Relaxed structures from a DFT study of SnBr4 adsorbed on bare Cu(111)

They can include metastable forms and reference structures, such as a clean host or a free molecule. Learned potentials proposed many of the starting structures, and made any amorphous part.

A slab (4 Br, 64 Cu and 1 Sn atoms), relaxed in r2SCAN+rVV10 with the first 32 atoms held:
69
Lattice="10.07 0 0 -5.035 8.7209 0 0 0 27" pbc="T T F"
Cu 0 1.454 5
Cu 2.518 1.454 5
Cu 5.035 1.454 5
Cu 7.553 1.454 5
Cu -1.259 3.634 5
Cu 1.259 3.634 5
Cu 3.776 3.634 5
Cu 6.294 3.634 5
Cu -2.518 5.814 5
Cu 0 5.814 5
Cu 2.518 5.814 5
Cu 5.035 5.814 5
Cu -3.776 7.994 5
Cu -1.259 7.994 5
Cu 1.259 7.994 5
Cu 3.776 7.994 5
Cu 1.259 0.727 7.056
Cu 3.776 0.727 7.056
Cu 6.294 0.727 7.056
Cu 8.811 0.727 7.056
Cu 0 2.907 7.056
Cu 2.518 2.907 7.056
Cu 5.035 2.907 7.056
Cu 7.553 2.907 7.056
Cu -1.259 5.087 7.056
Cu 1.259 5.087 7.056
Cu 3.776 5.087 7.056
Cu 6.294 5.087 7.056
Cu -2.518 7.267 7.056
Cu 0 7.267 7.056
Cu 2.518 7.267 7.056
Cu 5.035 7.267 7.056
Cu 2.491 0.012 9.09
Cu 5.003 0.016 9.123
Cu 7.518 0.011 9.1
Cu 10.042 0.037 9.105
Cu 1.236 2.185 9.102
Cu 3.748 2.196 9.107
Cu 6.249 2.194 9.114
Cu 8.792 2.2 9.102
Cu -0.038 4.388 9.106
Cu 2.475 4.378 9.099
Cu 5.004 4.378 9.092
Cu 7.529 4.371 9.097
Cu -1.282 6.569 9.129
Cu 1.225 6.559 9.099
Cu 3.74 6.552 9.1
Cu 6.265 6.555 9.081
Cu 2.471 1.456 11.111
Cu 7.513 1.476 11.106
Cu 1.201 3.642 11.084
Cu -1.33 3.661 11.145
Cu 3.756 3.69 11.116
Cu 6.256 3.669 11.129
Cu -2.573 5.828 11.122
Cu 5.009 5.843 11.126
Cu 2.502 5.86 11.129
Cu -3.831 7.987 11.099
Cu 1.248 8.032 11.133
Cu 3.752 8.021 11.108
Cu -0.053 1.447 11.174
Cu 5.029 1.5 11.181
Cu -0.049 5.837 11.16
Cu -1.321 7.991 11.158
Br 3.744 0.773 13.238
Br 0.156 2.705 13.398
Br 1.168 6.412 13.366
Sn 2.737 3.962 13.505
Br 2.923 4.022 16.022

A slab (4 Br, 64 Cu and 1 Sn atoms), relaxed in r2SCAN+rVV10 with the first 32 atoms held:
69
Lattice="10.07 0 0 -5.035 8.7209 0 0 0 27" pbc="T T F"
Cu 0 1.454 5
Cu 2.518 1.454 5
Cu 5.035 1.454 5
Cu 7.553 1.454 5
Cu -1.259 3.634 5
Cu 1.259 3.634 5
Cu 3.776 3.634 5
Cu 6.294 3.634 5
Cu -2.518 5.814 5
Cu 0 5.814 5
Cu 2.518 5.814 5
Cu 5.035 5.814 5
Cu -3.776 7.994 5
Cu -1.259 7.994 5
Cu 1.259 7.994 5
Cu 3.776 7.994 5
Cu 1.259 0.727 7.056
Cu 3.776 0.727 7.056
Cu 6.294 0.727 7.056
Cu 8.811 0.727 7.056
Cu 0 2.907 7.056
Cu 2.518 2.907 7.056
Cu 5.035 2.907 7.056
Cu 7.553 2.907 7.056
Cu -1.259 5.087 7.056
Cu 1.259 5.087 7.056
Cu 3.776 5.087 7.056
Cu 6.294 5.087 7.056
Cu -2.518 7.267 7.056
Cu 0 7.267 7.056
Cu 2.518 7.267 7.056
Cu 5.035 7.267 7.056
Cu 2.486 0.02 9.138
Cu 4.986 0.008 9.116
Cu 7.525 0.021 9.086
Cu 10.053 0.006 9.112
Cu 1.235 2.18 9.086
Cu 3.741 2.197 9.113
Cu 6.265 2.2 9.086
Cu 8.776 2.212 9.105
Cu -0.051 4.38 9.084
Cu 2.501 4.38 9.086
Cu 4.998 4.371 9.112
Cu 7.531 4.394 9.138
Cu -1.297 6.563 9.108
Cu 1.236 6.561 9.074
Cu 3.742 6.561 9.099
Cu 6.27 6.56 9.104
Cu 1.208 3.648 11.015
Cu -0.058 1.462 11.104
Cu 5.028 1.478 11.108
Cu 7.506 1.468 11.117
Cu 6.252 3.643 11.11
Cu -0.003 5.849 11.087
Cu 4.972 5.832 11.109
Cu 2.48 5.859 11.145
Cu 1.24 8.032 11.125
Cu 3.72 8.019 11.125
Cu 2.474 1.497 11.171
Cu -1.294 3.641 11.216
Cu 3.761 3.663 11.177
Cu -2.569 5.813 11.164
Cu -3.86 8.032 11.176
Cu -1.251 8.035 11.177
Br -2.542 7.306 13.176
Sn 1.42 5.004 13.39
Br 2.957 2.623 13.47
Br -0.906 3.604 13.682
Br 1.76 5.758 15.756

A slab (4 Br, 64 Cu and 1 Sn atoms), relaxed in r2SCAN+rVV10 with the first 32 atoms held:
69
Lattice="10.07 0 0 -5.035 8.7209 0 0 0 27" pbc="T T F"
Cu 0 1.454 5
Cu 2.518 1.454 5
Cu 5.035 1.454 5
Cu 7.553 1.454 5
Cu -1.259 3.634 5
Cu 1.259 3.634 5
Cu 3.776 3.634 5
Cu 6.294 3.634 5
Cu -2.518 5.814 5
Cu 0 5.814 5
Cu 2.518 5.814 5
Cu 5.035 5.814 5
Cu -3.776 7.994 5
Cu -1.259 7.994 5
Cu 1.259 7.994 5
Cu 3.776 7.994 5
Cu 1.259 0.727 7.056
Cu 3.776 0.727 7.056
Cu 6.294 0.727 7.056
Cu 8.811 0.727 7.056
Cu 0 2.907 7.056
Cu 2.518 2.907 7.056
Cu 5.035 2.907 7.056
Cu 7.553 2.907 7.056
Cu -1.259 5.087 7.056
Cu 1.259 5.087 7.056
Cu 3.776 5.087 7.056
Cu 6.294 5.087 7.056
Cu -2.518 7.267 7.056
Cu 0 7.267 7.056
Cu 2.518 7.267 7.056
Cu 5.035 7.267 7.056
Cu 2.477 0 9.126
Cu 5.002 0.018 9.096
Cu 7.531 0.026 9.141
Cu 10.043 0.005 9.097
Cu 1.229 2.214 9.096
Cu 3.757 2.189 9.09
Cu 6.261 2.193 9.113
Cu 8.776 2.197 9.092
Cu -0.041 4.368 9.111
Cu 2.482 4.385 9.097
Cu 5.024 4.391 9.136
Cu 7.522 4.367 9.089
Cu -1.268 6.569 9.081
Cu 1.233 6.568 9.11
Cu 3.741 6.553 9.118
Cu 6.253 6.561 9.089
Cu -0.019 1.481 11.076
Cu 2.469 1.486 11.101
Cu 4.966 1.487 11.133
Cu 3.737 3.641 11.1
Cu -1.29 3.65 11.142
Cu -2.542 5.85 11.055
Cu -0.05 5.835 11.109
Cu 2.478 5.829 11.137
Cu 1.22 8.035 11.133
Cu 7.518 1.472 11.153
Cu 1.234 3.626 11.159
Cu 6.236 3.661 11.169
Cu 4.996 5.807 11.172
Cu -3.807 8.036 11.187
Cu -1.315 8.013 11.165
Cu 3.722 8.03 11.156
Br 4.934 7.262 13.234
Br 7.597 2.938 13.256
Br 1.146 5.077 13.34
Br 4.979 0.006 13.382
Sn -1.532 6.25 13.449

A slab (4 Br, 64 Cu and 1 Sn atoms), relaxed in r2SCAN+rVV10 with the first 32 atoms held:
69
Lattice="10.07 0 0 -5.035 8.7209 0 0 0 27" pbc="T T F"
Cu 0 1.454 5
Cu 2.518 1.454 5
Cu 5.035 1.454 5
Cu 7.553 1.454 5
Cu -1.259 3.634 5
Cu 1.259 3.634 5
Cu 3.776 3.634 5
Cu 6.294 3.634 5
Cu -2.518 5.814 5
Cu 0 5.814 5
Cu 2.518 5.814 5
Cu 5.035 5.814 5
Cu -3.776 7.994 5
Cu -1.259 7.994 5
Cu 1.259 7.994 5
Cu 3.776 7.994 5
Cu 1.259 0.727 7.056
Cu 3.776 0.727 7.056
Cu 6.294 0.727 7.056
Cu 8.811 0.727 7.056
Cu 0 2.907 7.056
Cu 2.518 2.907 7.056
Cu 5.035 2.907 7.056
Cu 7.553 2.907 7.056
Cu -1.259 5.087 7.056
Cu 1.259 5.087 7.056
Cu 3.776 5.087 7.056
Cu 6.294 5.087 7.056
Cu -2.518 7.267 7.056
Cu 0 7.267 7.056
Cu 2.518 7.267 7.056
Cu 5.035 7.267 7.056
Cu -0.006 0.033 9.09
Cu 2.489 0.008 9.1
Cu 4.999 0.005 9.123
Cu 7.517 0.022 9.083
Cu 1.218 2.201 9.098
Cu 3.754 2.206 9.085
Cu 6.276 2.191 9.092
Cu 8.772 2.19 9.127
Cu -2.529 4.391 9.128
Cu -0.029 4.367 9.101
Cu 2.471 4.377 9.121
Cu 5.002 4.386 9.09
Cu 3.748 6.545 9.081
Cu -1.295 6.559 9.1
Cu 1.25 6.571 9.133
Cu 6.252 6.554 9.128
Cu 3.761 8.025 11.029
Cu 2.502 1.492 11.076
Cu 4.977 1.499 11.108
Cu 3.739 3.633 11.117
Cu 6.249 3.652 11.092
Cu -0.029 5.836 11.083
Cu -0.037 1.452 11.169
Cu 7.481 1.477 11.161
Cu -1.32 3.661 11.164
Cu 1.23 3.654 11.158
Cu -2.56 5.813 11.169
Cu 2.47 5.83 11.165
Cu 4.988 5.809 11.153
Cu -3.833 8.038 11.163
Cu -1.288 8.032 11.156
Cu 1.215 8.007 11.173
Br -0.04 2.997 13.283
Br -2.436 7.251 13.265
Br 6.771 0.423 13.397
Br 3.792 5.667 13.382
Sn 4.604 8.517 13.508

A slab (4 Br, 64 Cu and 1 Sn atoms), relaxed in r2SCAN+rVV10 with the first 32 atoms held:
69
Lattice="10.07 0 0 -5.035 8.7209 0 0 0 27" pbc="T T F"
Cu 0 1.454 5
Cu 2.518 1.454 5
Cu 5.035 1.454 5
Cu 7.553 1.454 5
Cu -1.259 3.634 5
Cu 1.259 3.634 5
Cu 3.776 3.634 5
Cu 6.294 3.634 5
Cu -2.518 5.814 5
Cu 0 5.814 5
Cu 2.518 5.814 5
Cu 5.035 5.814 5
Cu -3.776 7.994 5
Cu -1.259 7.994 5
Cu 1.259 7.994 5
Cu 3.776 7.994 5
Cu 1.259 0.727 7.056
Cu 3.776 0.727 7.056
Cu 6.294 0.727 7.056
Cu 8.811 0.727 7.056
Cu 0 2.907 7.056
Cu 2.518 2.907 7.056
Cu 5.035 2.907 7.056
Cu 7.553 2.907 7.056
Cu -1.259 5.087 7.056
Cu 1.259 5.087 7.056
Cu 3.776 5.087 7.056
Cu 6.294 5.087 7.056
Cu -2.518 7.267 7.056
Cu 0 7.267 7.056
Cu 2.518 7.267 7.056
Cu 5.035 7.267 7.056
Cu 2.483 0.013 9.108
Cu 5.005 0.016 9.119
Cu 7.526 0.004 9.116
Cu 10.044 0.03 9.115
Cu 1.242 2.189 9.12
Cu 3.75 2.188 9.092
Cu 6.246 2.19 9.11
Cu 8.79 2.199 9.097
Cu -0.03 4.376 9.125
Cu 2.463 4.369 9.095
Cu 5.018 4.39 9.074
Cu 7.542 4.361 9.107
Cu -1.28 6.572 9.119
Cu 1.228 6.556 9.095
Cu 3.748 6.556 9.101
Cu 6.257 6.556 9.093
Cu -0.051 1.454 11.14
Cu 2.48 1.478 11.135
Cu 7.502 1.479 11.098
Cu 3.756 3.665 11.077
Cu 6.254 3.659 11.126
Cu -2.558 5.815 11.098
Cu -0.059 5.841 11.146
Cu 2.474 5.822 11.11
Cu -3.813 7.992 11.125
Cu 1.238 8.029 11.139
Cu 3.735 8.025 11.131
Cu 5.026 1.501 11.182
Cu -1.333 3.664 11.18
Cu 1.244 3.657 11.161
Cu 5.005 5.803 11.161
Cu -1.314 7.987 11.157
Br 3.706 0.74 13.2
Br -0.007 2.842 13.199
Br 1.252 6.549 13.322
Sn 3.613 4.803 13.415
Br 5.056 7.31 13.381

A slab (4 Br, 64 Cu and 1 Sn atoms), relaxed in rev-vdW-DF2 with the first 32 atoms held:
69
Lattice="10.204 0 0 -5.102 8.8369 0 0 0 27.3591" pbc="T T F"
Cu 0 1.473 5.066
Cu 2.551 1.473 5.066
Cu 5.102 1.473 5.066
Cu 7.653 1.473 5.066
Cu -1.276 3.682 5.066
Cu 1.276 3.682 5.066
Cu 3.826 3.682 5.066
Cu 6.378 3.682 5.066
Cu -2.551 5.891 5.066
Cu 0 5.891 5.066
Cu 2.551 5.891 5.066
Cu 5.102 5.891 5.066
Cu -3.826 8.1 5.066
Cu -1.276 8.1 5.066
Cu 1.276 8.1 5.066
Cu 3.826 8.1 5.066
Cu 1.276 0.737 7.15
Cu 3.826 0.737 7.15
Cu 6.378 0.737 7.15
Cu 8.928 0.737 7.15
Cu 0 2.946 7.15
Cu 2.551 2.946 7.15
Cu 5.102 2.946 7.15
Cu 7.653 2.946 7.15
Cu -1.276 5.155 7.15
Cu 1.276 5.155 7.15
Cu 3.826 5.155 7.15
Cu 6.378 5.155 7.15
Cu -2.551 7.364 7.15
Cu 0 7.364 7.15
Cu 2.552 7.364 7.15
Cu 5.102 7.364 7.15
Cu 2.526 0.021 9.223
Cu 5.065 0.004 9.198
Cu 7.633 0.013 9.209
Cu 10.185 0.016 9.226
Cu 1.25 2.209 9.236
Cu 3.791 2.214 9.213
Cu 6.372 2.243 9.215
Cu 8.897 2.23 9.233
Cu -0.034 4.441 9.229
Cu 2.525 4.441 9.206
Cu 5.092 4.424 9.218
Cu 7.624 4.433 9.222
Cu 1.249 6.637 9.21
Cu 6.364 6.645 9.232
Cu 3.789 6.655 9.237
Cu -1.302 6.641 9.257
Cu 5.075 1.511 11.223
Cu 1.234 8.118 11.233
Cu -0.027 1.515 11.279
Cu 2.526 1.53 11.326
Cu 7.598 1.482 11.282
Cu -1.29 3.701 11.285
Cu 1.257 3.699 11.251
Cu 3.79 3.708 11.261
Cu 6.307 3.693 11.329
Cu -2.594 5.922 11.294
Cu -0.021 5.896 11.293
Cu 2.533 5.889 11.291
Cu 5.051 5.909 11.251
Cu -3.863 8.111 11.284
Cu -1.303 8.135 11.278
Cu 3.808 8.102 11.295
Br 2.61 0.011 13.43
Br -2.583 4.487 13.365
Br 8.851 0.683 13.52
Br 1.058 6.655 13.543
Sn 5.89 0.714 13.614

A slab (4 Br, 64 Cu and 1 Sn atoms), relaxed in vdW-DF2 with the first 32 atoms held:
69
Lattice="10.6168 0 0 -5.3084 9.1944 0 0 0 28.4661" pbc="T T F"
Cu 0 1.533 5.271
Cu 2.655 1.533 5.271
Cu 5.308 1.533 5.271
Cu 7.963 1.533 5.271
Cu -1.327 3.831 5.271
Cu 1.327 3.831 5.271
Cu 3.981 3.831 5.271
Cu 6.636 3.831 5.271
Cu -2.655 6.13 5.271
Cu 0 6.13 5.271
Cu 2.655 6.13 5.271
Cu 5.308 6.13 5.271
Cu -3.981 8.428 5.271
Cu -1.327 8.428 5.271
Cu 1.327 8.428 5.271
Cu 3.981 8.428 5.271
Cu 1.327 0.766 7.439
Cu 3.981 0.766 7.439
Cu 6.636 0.766 7.439
Cu 9.289 0.766 7.439
Cu 0 3.065 7.439
Cu 2.655 3.065 7.439
Cu 5.308 3.065 7.439
Cu 7.963 3.065 7.439
Cu -1.327 5.363 7.439
Cu 1.327 5.363 7.439
Cu 3.981 5.363 7.439
Cu 6.636 5.363 7.439
Cu -2.655 7.662 7.439
Cu 0 7.662 7.439
Cu 2.655 7.662 7.439
Cu 5.308 7.662 7.439
Cu 5.269 0.006 9.546
Cu 2.629 0.014 9.595
Cu 7.958 0.014 9.563
Cu 10.606 0.004 9.602
Cu 1.327 2.298 9.584
Cu 3.958 2.287 9.605
Cu 6.631 2.324 9.605
Cu 9.259 2.322 9.593
Cu -0.033 4.627 9.616
Cu 2.64 4.609 9.558
Cu 5.311 4.595 9.584
Cu 7.941 4.607 9.595
Cu -3.98 6.906 9.61
Cu -1.349 6.888 9.642
Cu 1.302 6.898 9.58
Cu 3.957 6.925 9.591
Cu 1.287 8.46 11.634
Cu 5.306 1.526 11.732
Cu 7.963 1.532 11.724
Cu -0.006 1.581 11.669
Cu -1.305 3.84 11.746
Cu 1.33 3.848 11.703
Cu 3.953 3.841 11.71
Cu 2.657 6.118 11.7
Cu 5.248 6.139 11.694
Cu -4.026 8.411 11.748
Cu -1.338 8.45 11.697
Cu 2.635 1.596 11.791
Cu 6.546 3.804 11.777
Cu 0.031 6.145 11.81
Cu -2.679 6.153 11.752
Cu 3.958 8.413 11.769
Br 7.814 4.606 13.897
Br 2.471 0.09 14.007
Br 8.843 0.449 14.222
Sn 5.893 0.315 14.306
Br 0.619 6.68 14.409

The free adsorbate (4 Br and 1 Sn atoms), relaxed in rev-vdW-DF2:
5
pbc="F F F"
Sn 0 -0.001 0
Br -1.714 -1.084 -1.419
Br 2.181 -0.033 -1.17
Br -0.66 2.342 0.446
Br 0.193 -1.225 2.143

The free adsorbate (4 Br and 1 Sn atoms), relaxed in vdW-DF2:
5
pbc="F F F"
Sn 0.002 -0.003 0.001
Br -1.758 -1.106 -1.451
Br 2.235 -0.032 -1.196
Br -0.678 2.397 0.452
Br 0.199 -1.256 2.195
